Relaxed point defects in CsInSb (C2/m)

Each is one defect in a periodic cell, named by the atoms that it adds and removes. Nearby atoms may have rearranged, and its site needn't be the most stable one. Unless it was free, the lattice is the bulk crystal's, which may come from another functional.

In in place of one Sb atom (Cs32In33Sb31, charge -2), relaxed in r2SCAN+rVV10:
96
Lattice="13.5262 -2.3336 7.8696 3.7108 -2.3336 -15.6139 -6.1526 16.3355 -0.025" pbc="T T T"
In -0.911 11.803 -15.157
Sb 0.086 9.282 -13.91
In 6.293 -2.326 -13.575
Cs 2.815 2.296 -12.865
Cs 2.799 6.99 -12.84
Cs 2.795 11.612 -12.825
Cs 5.841 4.629 -10.618
Cs -0.297 6.992 -10.605
Cs 5.857 9.331 -10.581
Cs -0.315 11.616 -10.584
Cs 5.843 0.028 -10.548
Sb 8.544 -2.349 -9.513
Sb 2.396 -0.011 -9.524
Sb 8.544 2.327 -9.492
Sb 2.395 4.656 -9.522
Sb 8.5 6.957 -9.542
Sb 2.404 9.317 -9.507
In 9.61 -0.02 -8.092
In 3.455 2.321 -8.101
In 9.608 4.663 -8.099
In 3.463 6.981 -8.1
In 9.657 9.288 -8.11
In 3.468 11.669 -8.103
In -2.691 13.995 -8.14
In 0.247 4.667 -7.478
In 6.404 6.99 -7.467
In 0.254 9.333 -7.47
In 6.419 11.663 -7.456
In 0.25 14 -7.49
In 12.557 -0.005 -7.446
In 6.405 2.341 -7.446
In 12.564 4.642 -7.436
Sb 1.311 2.331 -6.058
Sb 1.314 6.995 -6.055
Sb 7.451 9.315 -6.055
Sb 1.307 11.673 -6.062
Sb 13.608 -2.329 -6.034
Sb 7.46 -0.002 -6.046
Sb 13.625 2.31 -6.023
Sb 7.47 4.671 -6.034
Cs 10.168 11.66 -5.059
Cs 10.175 -2.328 -4.99
Cs 10.169 2.337 -4.988
Cs 4.017 4.668 -4.974
Cs 10.182 7.031 -4.996
Cs 4.012 9.34 -5.016
Cs -2.15 11.672 -5.002
Cs 4.015 0.002 -4.943
Cs 13.254 -0.012 -2.751
Cs 7.069 6.983 -2.757
Cs 0.907 9.345 -2.772
Cs 7.079 11.663 -2.777
Cs 0.93 14.023 -2.768
Cs 0.932 0.001 -2.676
Cs 7.093 2.311 -2.745
Cs 0.918 4.642 -2.705
Sb -2.545 9.32 -1.759
Sb 9.833 -0.003 -1.739
Sb 3.642 2.314 -1.698
Sb 9.779 4.665 -1.692
Sb 3.621 7.018 -1.727
Sb 9.764 9.331 -1.683
Sb 3.623 11.67 -1.72
Sb -2.519 14.017 -1.724
In -1.498 11.676 -0.35
In 10.838 -2.326 -0.287
In 10.837 2.318 -0.287
In 4.666 4.653 -0.324
In -1.476 6.994 -0.345
In 10.829 6.997 -0.268
In 4.681 9.342 -0.303
In 4.618 -0.005 -0.114
In 7.598 0.005 0.282
In 1.484 7.032 0.333
In 1.464 11.695 0.331
In 13.776 -2.337 0.389
In 7.622 4.665 0.361
In 7.626 9.348 0.363
In 1.535 2.212 0.479
Sb 2.542 4.723 1.722
Sb 2.539 9.37 1.741
Sb 2.552 14.023 1.728
Sb 8.703 2.326 1.75
Sb 8.682 7.013 1.774
Sb 8.696 11.673 1.787
Cs 5.236 2.387 2.82
Cs 11.384 4.669 2.834
Cs 5.224 7.019 2.809
Cs 5.242 11.682 2.835
Cs 11.384 0.006 2.854
Cs 8.288 -0.002 5.048
Cs 8.274 4.688 5.023
Cs 8.285 9.364 5.133
Sb 10.953 2.354 6.101
Sb 4.822 13.993 6.115
In 12.102 0.022 7.528

One In vacancy (Cs32In31Sb32, charge -2, atomic moments summing to 0.4 μB), relaxed in r2SCAN+rVV10:
95
Lattice="13.5262 -2.3336 7.8696 3.7108 -2.3336 -15.6139 -6.1526 16.3355 -0.025" pbc="T T T"
Sb 6.247 -2.333 -13.879
Sb 0.082 9.358 -13.906
Cs 2.804 2.339 -12.766
Cs 2.774 7.033 -12.848
Cs 2.774 11.67 -12.833
Cs 5.843 4.672 -10.591
Cs -0.331 7.051 -10.616
Cs 5.844 -0.058 -10.503
Cs 5.813 9.339 -10.52
Cs -0.318 11.755 -10.519
Sb 8.712 -2.326 -9.571
Sb 2.393 4.757 -9.559
Sb 2.425 -0.013 -9.49
Sb 8.568 2.349 -9.537
Sb 8.541 6.999 -9.508
Sb 2.386 9.354 -9.55
In 3.392 2.338 -8.236
In 15.779 -2.337 -8.061
In 9.641 0.029 -8.104
In 9.619 4.673 -8.098
In 3.457 7.041 -8.119
In 9.627 9.331 -8.102
In 3.485 11.656 -8.12
In 6.386 2.369 -7.498
In 0.259 4.683 -7.497
In 12.563 4.687 -7.456
In 0.224 9.329 -7.5
In 6.429 11.684 -7.458
In 0.463 14.013 -7.515
In 12.58 0.015 -7.438
In 6.415 7.021 -7.449
Sb 1.326 2.358 -6.104
Sb 7.482 4.683 -6.052
Sb 1.322 7.009 -6.071
Sb 13.632 -2.321 -6.018
Sb 7.534 0.073 -6.041
Sb 13.642 2.353 -6.036
Sb 7.497 9.361 -6.046
Sb 1.383 11.624 -6.049
Cs 3.94 -0.22 -5.451
Cs -2.221 11.894 -5.478
Cs 10.192 -2.328 -4.953
Cs 10.208 2.382 -4.952
Cs 4.016 4.646 -5.031
Cs 10.162 7.029 -4.922
Cs 4.071 9.286 -4.944
Cs 10.182 11.682 -4.887
Cs 0.942 0.021 -2.854
Cs 7.021 2.306 -2.825
Cs 0.924 4.653 -2.831
Cs 0.915 9.337 -2.801
Cs 0.901 13.995 -2.823
Cs 13.242 0.003 -2.68
Cs 7.074 6.989 -2.711
Cs 7.112 11.674 -2.672
Sb -2.541 9.336 -1.763
Sb -2.545 13.999 -1.785
Sb 9.741 -0.014 -1.722
Sb 3.599 2.322 -1.739
Sb 9.752 4.583 -1.707
Sb 3.593 6.968 -1.731
Sb 3.614 11.652 -1.72
Sb 9.785 9.339 -1.633
In 10.757 6.994 -0.377
In -1.485 11.675 -0.352
In 10.87 -2.338 -0.293
In 4.663 -0.007 -0.335
In 10.826 2.292 -0.298
In 4.673 4.648 -0.321
In -1.466 6.998 -0.348
In 4.718 9.311 -0.307
In 7.599 0.016 0.314
In 1.478 2.335 0.324
In 7.623 4.652 0.349
In 1.455 6.982 0.301
In 1.462 11.672 0.304
In -4.679 14.014 0.273
In 13.844 -2.399 0.397
In 7.686 9.41 0.386
Sb 2.531 4.669 1.74
Sb 8.688 6.977 1.75
Sb 2.483 9.308 1.703
Sb 2.487 14.033 1.696
Sb 8.686 2.317 1.76
Sb 8.364 11.677 1.996
Cs 11.421 -0.054 2.787
Cs 5.232 2.349 2.793
Cs 11.378 4.686 2.791
Cs 5.24 7.049 2.777
Cs 4.973 11.671 2.837
Cs 8.416 -0.005 5.012
Cs 8.314 4.66 5.04
Cs 8.319 9.316 4.993
Sb 11.005 2.326 6.12
Sb 4.858 14.001 6.111
